Relaxed structures from a DFT study of Mg on Y's site in YAl3N4 (Cm)

They can include metastable forms and reference structures, such as a clean host or a free molecule. Learned potentials proposed many of the starting structures, and made any amorphous part.

A periodic cell (Al27MgN36Y8, charge +1), relaxed in DD-RSH-CAM:
72
Lattice="0 -9.8123 0 9.1326 0 5.0285 -8.6343 -4.9061 5.0669" pbc="T T T"
Y 0.045 -3.02 0.149
Y 0.045 -6.786 0.151
N 0.136 -4.904 1.164
N 0.142 -8.981 1.383
N 0.142 -0.829 1.383
Al 1.806 -4.904 2.034
Al 1.917 -8.35 2.121
Al 1.918 -1.459 2.122
Al -1.318 -4.907 2.326
Al -1.394 -11.279 2.467
Al -1.395 -8.347 2.467
N -1.113 -6.611 3.243
N -1.113 -3.203 3.244
N 4.752 -4.908 3.404
N 4.732 -8.201 3.463
N 4.732 -1.617 3.463
N -1.309 -9.813 3.626
N 1.306 -11.403 3.944
N 1.307 -8.218 3.943
N 1.3 -4.904 3.896
N -4.703 -9.81 4.018
N -4.611 -6.545 3.975
N -4.613 -3.263 3.974
Al 0.444 -6.561 4.393
Al 0.444 -3.248 4.394
Al -5.564 -11.475 4.482
Al 6.354 -8.207 4.452
Al -5.564 -8.146 4.483
Al -5.528 -4.905 4.497
Al 6.401 -4.904 4.461
Al 6.353 -1.603 4.451
Al 0.371 -9.811 4.551
Y -2.618 -6.567 4.963
Y 3.236 -4.907 5.019
Y -2.619 -3.248 4.964
Y 3.225 -11.42 5.073
Y 3.224 -8.205 5.073
Y -2.816 -9.815 5.19
N -2.543 -4.908 6.285
N -2.564 -11.521 6.425
N -2.565 -8.108 6.425
N 3.345 -6.539 6.381
N 3.345 -3.274 6.381
N -5.939 -11.517 6.52
N 6.013 -11.41 6.515
N 3.29 -9.813 6.458
N 6.012 -8.213 6.517
N -5.938 -8.103 6.521
N 0.108 -6.542 6.451
N 6.017 -4.905 6.49
N 0.109 -3.269 6.453
N 0.083 -9.811 6.557
N -5.672 -4.905 6.556
Al 5.051 -6.542 7.124
Al -0.855 -4.906 7.063
Al 5.05 -3.268 7.123
Al -0.842 -11.47 7.173
Al 5 -9.811 7.175
Al -0.843 -8.154 7.173
Al -4.03 -11.5 7.541
Al -4.031 -8.129 7.541
Al 1.863 -6.527 7.494
Al -3.95 -4.909 7.493
Al 1.863 -3.29 7.495
Al 1.81 -9.815 7.586
N 1.976 -4.909 8.501
N 1.91 -11.491 8.552
N 1.91 -8.139 8.552
N -1.401 -4.905 8.933
N -1.337 -11.478 9.07
N -1.337 -8.143 9.07
Mg 0.414 -4.904 9.679

A periodic cell (Al27MgN36Y8, charge -1), relaxed in DD-RSH-CAM:
72
Lattice="0 -9.8123 0 9.1326 0 5.0285 -8.6343 -4.9061 5.0669" pbc="T T T"
N 0.137 -8.28 1.262
N 0.145 -4.907 1.297
N 0.139 -1.53 1.259
Al 1.812 -8.229 2.041
Al 1.812 -1.579 2.041
Al 1.838 -4.904 2.061
Al -1.299 -8.218 2.407
Al -1.316 -4.907 2.424
Al -1.297 -1.596 2.403
N -1.202 -6.554 3.41
N 4.714 -4.906 3.428
N -1.201 -3.258 3.409
N -1.213 -9.814 3.458
N 4.745 -8.18 3.45
N 4.745 -1.633 3.45
N 1.291 -8.179 3.938
N 1.289 -4.904 3.941
N 1.292 -1.629 3.939
N -4.633 -9.81 3.962
N -4.641 -6.529 3.979
N -4.64 -3.276 3.98
Al 6.337 -4.906 4.446
Al -5.527 -11.448 4.477
Al 0.4 -9.811 4.46
Al -5.526 -8.172 4.476
Al 6.373 -8.206 4.467
Al 0.398 -6.545 4.452
Al -5.585 -4.904 4.516
Al 0.399 -3.263 4.451
Al 6.373 -1.604 4.467
Y -2.708 -9.813 5.048
Y 3.221 -8.17 5.035
Y -2.692 -6.531 5.042
Y 3.212 -4.908 5.041
Y -2.69 -3.283 5.042
Y 3.223 -1.639 5.035
Y -8.614 -11.513 5.057
N -2.568 -11.457 6.383
N 3.346 -9.812 6.365
N -2.569 -8.17 6.384
N 3.333 -6.529 6.393
N -2.537 -4.907 6.408
N 3.333 -3.283 6.394
N -5.828 -11.458 6.526
N 0.098 -9.812 6.51
N -5.829 -8.163 6.525
N 6.013 -8.173 6.51
N 0.102 -6.545 6.506
N 6.015 -4.903 6.5
N 0.105 -3.265 6.506
N 6.013 -1.634 6.509
N -5.763 -4.904 6.557
Al -0.863 -11.451 7.138
Al 5.053 -9.81 7.115
Al -0.863 -8.173 7.139
Al 5.046 -6.537 7.13
Al 5.045 -3.271 7.131
Al -0.833 -4.905 7.191
Al -4.035 -11.461 7.512
Al 1.88 -9.812 7.499
Al -4.037 -8.164 7.511
Al 1.861 -6.515 7.535
Al -4.019 -4.907 7.522
Al 1.86 -3.298 7.537
N 2.006 -11.445 8.475
N 2.007 -8.18 8.475
N 1.91 -4.907 8.57
N -1.417 -11.446 9.006
N -1.419 -8.176 9.006
N -1.334 -4.905 9.052
Y 0.516 -8.111 10.083
Mg 0.477 -4.904 10.075

A periodic cell (Al27MgN36Y8, net moment 1 μB), relaxed in DD-RSH-CAM:
72
Lattice="0 -9.8123 0 9.1326 0 5.0285 -8.6343 -4.9061 5.0669" pbc="T T T"
Y 0.027 -6.665 0.03
Y 0.027 -3.148 0.03
N 0.14 -4.907 1.248
N 0.143 -8.444 1.299
N 0.143 -1.368 1.299
Al 1.869 -8.26 2.079
Al 1.828 -4.905 2.055
Al 1.869 -1.551 2.079
Al -1.352 -11.375 2.435
Al -1.352 -8.251 2.436
Al -1.322 -4.907 2.394
N -1.178 -6.567 3.362
N 4.727 -4.908 3.419
N -1.177 -3.246 3.361
N 4.738 -1.629 3.449
N -1.241 -9.813 3.502
N 4.738 -8.187 3.45
N 1.303 -8.193 3.941
N 1.293 -4.905 3.925
N 1.304 -1.617 3.941
N -4.656 -9.81 3.978
N -4.635 -6.533 3.978
N -4.635 -3.275 3.977
Al 0.415 -6.55 4.432
Al 6.354 -4.905 4.447
Al 0.415 -3.259 4.433
Al -5.537 -11.457 4.473
Al 0.395 -9.812 4.484
Al -5.537 -8.165 4.473
Al 6.363 -8.204 4.454
Al -5.572 -4.905 4.505
Al 6.363 -1.606 4.453
Y 3.225 -8.177 5.049
Y -2.673 -6.54 5.017
Y 3.222 -4.905 5.029
Y -2.672 -3.276 5.016
Y 3.227 -1.638 5.049
Y -2.741 -9.815 5.088
N -2.57 -11.476 6.392
N 3.333 -9.813 6.39
N -2.57 -8.153 6.392
N 3.338 -6.53 6.39
N -2.541 -4.908 6.367
N 3.338 -3.283 6.391
N -5.862 -11.473 6.522
N 0.093 -9.811 6.515
N 6.014 -8.185 6.509
N -5.863 -8.15 6.522
N 0.104 -6.544 6.485
N 6.017 -4.905 6.495
N 0.105 -3.268 6.486
N 6.014 -1.624 6.508
N -5.74 -4.905 6.558
Al -0.857 -11.457 7.139
Al 5.037 -9.811 7.135
Al -0.857 -8.167 7.14
Al 5.047 -6.536 7.13
Al -0.842 -4.906 7.146
Al 5.047 -3.274 7.129
Al -4.035 -11.471 7.518
Al 1.858 -9.814 7.512
Al -4.035 -8.157 7.518
Al 1.859 -6.52 7.514
Al -3.997 -4.908 7.508
Al 1.859 -3.296 7.515
N 1.97 -11.454 8.495
N 1.97 -8.174 8.495
N 1.924 -4.908 8.545
N -1.385 -11.452 9.021
N -1.385 -8.169 9.021
N -1.357 -4.904 9.011
Mg 0.45 -4.906 9.926
